Relaxed surfaces of La6Ge10H6Sc4Mg6BaCa3 (P4mm)

Miller indices refer to the conventional cell with roughly a = 4.3 Å, c = 39.9 Å. A slab's termination, or an adsorbate's site, needn't be the most stable one. Unless it was free, the lattice is the bulk crystal's, which may come from another functional.

A (112) slab (4 Ba, 12 Ca, 40 Ge, 24 H, 24 La, 24 Mg and 16 Sc atoms, net moment 11.6 μB), relaxed in r2SCAN with the first 78 atoms held:
144
Lattice="6.1692 0 0 0 40.6489 0 0 0 30.5734" pbc="T T F"
La 0 7.984 12.133
Ge 3.085 28.188 12.115
Ge 3.085 9.172 12.316
Mg 1.542 19.022 12.268
Mg 4.627 19.022 12.268
La 0 29.402 12.301
La 3.085 31.638 12.645
Sc 1.542 2.42 12.839
Sc 4.627 2.42 12.839
Ge 0 12.524 12.831
Ge 0 32.89 12.837
Ba 3.085 13.663 13.005
H 3.085 34.947 13.153
Ca 0 16.276 13.407
Mg 1.542 26.283 13.383
Mg 4.627 26.283 13.383
Ge 0 36.658 13.415
H 1.542 6.614 13.483
H 4.627 6.614 13.483
Ge 3.085 17.058 13.527
La 3.085 37.594 13.559
La 0 39.956 13.922
H 1.542 30.288 13.998
H 4.627 30.288 13.998
Ge 3.085 0.239 14.065
Mg 1.542 10.627 14.1
Mg 4.627 10.627 14.1
Ge 0 20.47 14.051
Ca 3.085 21.31 14.18
H 0 1.954 14.328
Ca 0 23.553 14.524
Ge 3.085 4.002 14.643
Ge 3.085 24.338 14.645
Sc 1.542 34.486 14.642
Sc 4.627 34.486 14.642
La 0 5.282 14.839
La 3.085 7.516 15.182
Ge 0 27.72 15.164
Mg 1.542 18.554 15.317
Mg 4.627 18.554 15.317
Ge 0 8.704 15.365
La 3.085 28.934 15.35
La 0 31.17 15.694
Sc 1.542 1.951 15.888
Sc 4.627 1.951 15.888
Ge 3.085 12.056 15.879
Ge 3.085 32.422 15.886
Ba 0 13.195 16.054
H 0 34.479 16.202
Mg 1.542 25.815 16.432
Mg 4.627 25.815 16.432
H 1.542 6.146 16.532
H 4.627 6.146 16.532
Ca 3.085 15.808 16.456
Ge 3.085 36.19 16.464
Ge 0 16.59 16.576
La 0 37.126 16.608
H 1.542 29.82 17.047
H 4.627 29.82 17.047
La 3.085 39.488 16.971
Mg 1.542 10.159 17.149
Mg 4.627 10.159 17.149
Ge 3.085 20.002 17.1
Ge 0 40.42 17.114
Ca 0 20.842 17.229
H 3.085 1.486 17.377
Ca 3.085 23.084 17.573
Ge 0 3.534 17.692
Ge 0 23.87 17.693
Sc 1.542 34.018 17.691
Sc 4.627 34.018 17.691
La 3.085 4.814 17.888
La 0 7.048 18.231
Ge 3.085 27.252 18.213
Ge 3.085 8.236 18.414
Mg 1.542 18.086 18.366
Mg 4.627 18.086 18.366
La 0 28.466 18.399
H 4.554 31.196 8.324
Sc 4.527 35.465 8.64
Sc 1.596 35.436 8.659
Ge 0.043 28.797 9.157
La 3.136 29.812 9.355
La 6.122 32.039 9.676
Ge 3.044 33.371 9.806
Sc 1.45 2.815 9.853
Sc 4.687 2.836 9.865
H 6.154 35.449 10.201
Mg 1.471 26.836 10.294
Mg 4.737 26.851 10.267
Ge 3.073 37.167 10.372
La 6.156 37.995 10.573
H 1.511 6.997 10.829
La 3.078 40.463 10.943
Ge 6.161 0.678 10.998
H 1.575 30.767 10.988
H 4.588 30.767 10.998
Mg 1.525 11.039 11.069
Mg 4.633 11.046 11.065
Ca 0.003 21.721 11.114
Ge 3.086 20.96 11.155
H 3.079 2.362 11.336
Ca 3.092 23.92 11.537
Ge 0.005 24.835 11.506
Ge 6.132 4.486 11.581
Sc 4.607 34.921 11.61
Sc 1.528 34.959 11.639
La 3.024 5.715 11.87
La 3 30.766 18.637
Ge 6.155 31.98 18.651
Ge 0.007 11.558 19.001
H 3.083 34.064 18.987
Sc 1.552 1.453 19.101
Sc 4.576 1.492 19.109
Ba 3.093 12.697 19.152
Ge 6.165 35.957 19.321
H 1.533 5.694 19.535
H 4.628 5.697 19.521
Ca 0.006 15.147 19.452
Ge 3.088 16.13 19.585
Mg 1.601 25.311 19.551
Mg 4.561 25.307 19.554
La 3.081 36.543 19.618
H 1.471 29.512 19.724
Ge 3.071 39.773 19.933
La 6.155 39.099 20.015
H 6.147 0.968 20.249
Ca 3.085 20.392 20.247
Mg 1.554 9.65 20.338
Ge 0.001 19.46 20.284
Mg 4.652 9.638 20.351
Ge 3.051 3.197 20.511
Ca 6.168 22.599 20.636
Ge 3.081 23.336 20.633
La 6.107 4.405 20.835
La 3.139 6.584 21.186
Ge 0.043 7.607 21.359
Mg 1.441 17.355 21.465
Mg 4.738 17.355 21.463
Ge 3.101 11.277 22.012
H 4.516 5.156 22.253
Ca 3.095 14.572 22.417
Ge 0.007 15.295 22.478
Ba 0.015 11.857 22.758

A (201) slab (5 Ba, 15 Ca, 50 Ge, 30 H, 30 La, 30 Mg and 20 Sc atoms, net moment 18.9 μB), relaxed in r2SCAN with the first 67 atoms held:
180
Lattice="4.3623 0 0 0 80.4743 0 0 0 26.6898" pbc="T T F"
Sc 2.181 35.784 11.361
Sc 0 76.022 11.361
H 2.181 76.251 11.373
Ge 0 37.742 11.467
La 2.181 78.925 11.518
La 0 41.074 11.648
Ge 2.181 1.779 11.699
Sc 0 3.745 11.806
H 0 43.748 11.793
Sc 2.181 43.982 11.806
Ge 2.181 5.58 11.905
H 0 7.982 12.036
La 0 47.11 11.976
H 2.181 48.219 12.036
La 2.181 9.13 12.098
Ge 0 50.567 12.163
Mg 0 12.036 12.256
Ge 2.181 13.717 12.347
Mg 2.181 52.274 12.256
Ba 0 55.104 12.41
Ca 2.181 17.507 12.553
Ge 0 58.534 12.596
Mg 0 20.044 12.691
Mg 2.181 60.281 12.691
Ge 2.181 21.744 12.783
Ca 0 62.83 12.829
Ca 2.181 24.858 12.952
Ge 0 65.888 12.995
Mg 0 27.38 13.089
Mg 2.181 67.617 13.089
Ge 2.181 29.068 13.18
La 0 70.531 13.247
H 0 31.426 13.308
H 2.181 71.663 13.308
La 2.181 32.553 13.37
Ge 0 74.055 13.438
Sc 0 35.666 13.539
Sc 2.181 75.903 13.539
H 2.181 35.896 13.551
Ge 0 77.861 13.645
La 2.181 38.57 13.696
La 0 0.719 13.826
Ge 2.181 41.898 13.877
H 0 3.392 13.971
Sc 2.181 3.627 13.984
Sc 0 43.864 13.984
Ge 2.181 45.699 14.083
La 0 6.755 14.154
H 2.181 7.864 14.214
H 0 48.101 14.214
Ge 0 10.212 14.341
La 2.181 49.249 14.276
Mg 2.181 11.918 14.434
Mg 0 52.155 14.434
Ge 2.181 53.836 14.525
Ba 0 14.749 14.588
Ca 2.181 57.626 14.731
Ge 0 18.179 14.774
Mg 2.181 19.926 14.869
Mg 0 60.163 14.869
Ca 0 22.474 15.007
Ge 2.181 61.863 14.961
Ca 2.181 64.977 15.13
Ge 0 25.533 15.173
Mg 2.181 27.261 15.267
Mg 0 67.498 15.267
Ge 2.181 69.186 15.358
Mg 0 12.395 7.885
Ba 0 55.299 7.883
Ge 2.181 14.075 7.996
Mg 0 20.644 8.155
Mg 2.181 59.998 8.162
Ca 2.181 17.472 8.373
Ge 0 58.559 8.37
Ge 2.181 22.041 8.505
Ca 0 63.1 8.648
Mg 2.181 67.515 8.582
Mg 0 28.012 8.662
Ca 2.181 25.003 8.758
Ge 0 66.068 8.755
Ge 2.181 29.427 8.902
Sc 2.181 76.184 9.001
La 2.181 32.675 9.136
La 0 70.977 9.145
H 2.181 71.818 9.073
H 0 31.826 9.187
Sc 0 35.949 9.25
H 2.181 36.253 9.319
Ge 0 74.343 9.259
La 2.181 38.853 9.438
Sc 0 44.113 9.467
Ge 0 78.091 9.505
La 0 0.914 9.563
H 0 3.508 9.727
Sc 2.181 3.824 9.7
Ge 2.181 42.138 9.741
La 0 7.083 9.917
Ge 0 10.437 9.947
Ge 2.181 45.906 9.914
Ge 2.181 54.038 9.942
H 2.181 7.94 10.038
Mg 2.181 12.044 10.01
H 0 48.471 9.979
La 2.181 49.321 10.038
Mg 0 52.388 9.983
Ba 0 14.941 10.243
Ge 0 18.398 10.304
Mg 2.181 20.173 10.406
Ca 2.181 57.751 10.42
Mg 0 60.301 10.428
Ge 2.181 62.057 10.483
Ca 0 22.676 10.681
Ge 0 25.804 10.716
Mg 2.181 27.57 10.85
Ca 2.181 65.2 10.833
Mg 0 67.745 10.836
Ge 2.181 69.436 10.886
La 0 30.394 11.09
H 2.181 31.55 11.164
H 0 71.855 11.229
La 2.181 73.025 11.217
Ge 0 33.973 11.259
La 0 30.142 15.391
H 2.181 31.309 15.447
H 0 71.618 15.397
La 2.181 72.78 15.546
Ge 0 33.746 15.628
Sc 2.181 35.569 15.713
H 2.181 75.976 15.697
Sc 0 75.784 15.761
Ge 0 37.554 15.887
La 2.181 78.651 15.851
La 0 40.87 15.981
Ge 2.181 1.483 16.111
Sc 0 3.485 16.15
H 0 43.55 16.126
Sc 2.181 43.724 16.199
Ge 2.181 5.293 16.271
H 0 7.739 16.327
La 0 46.712 16.29
H 2.181 47.892 16.267
La 2.181 8.974 16.428
Ge 0 50.332 16.613
Mg 0 11.873 16.748
Ca 2.181 17.116 16.706
Mg 2.181 51.938 16.675
Ge 0 58.257 16.802
Ge 2.181 13.579 16.874
Ge 2.181 21.557 17.011
Ba 0 54.867 16.977
Ca 0 62.654 16.993
Ca 2.181 24.547 17.115
Mg 0 20.147 17.23
Mg 2.181 59.635 17.169
Ge 0 65.651 17.218
Ge 2.181 28.902 17.421
H 0 31.359 17.448
La 0 70.469 17.356
Mg 0 27.486 17.514
Mg 2.181 67.103 17.537
H 2.181 71.305 17.51
La 2.181 32.205 17.58
Ge 0 73.866 17.643
Sc 0 35.483 17.838
H 2.181 35.798 17.8
Ge 0 77.628 17.801
La 2.181 38.399 17.995
Ge 2.181 41.673 18.038
La 0 0.427 18.11
Sc 2.181 75.668 18.119
H 0 3.016 18.198
Sc 2.181 3.342 18.263
H 2.181 7.511 18.31
Ge 2.181 45.43 18.279
La 2.181 48.756 18.33
La 0 6.688 18.367
H 0 47.938 18.457
Ge 0 9.902 18.591
Sc 0 43.581 18.555
Mg 2.181 11.489 18.823
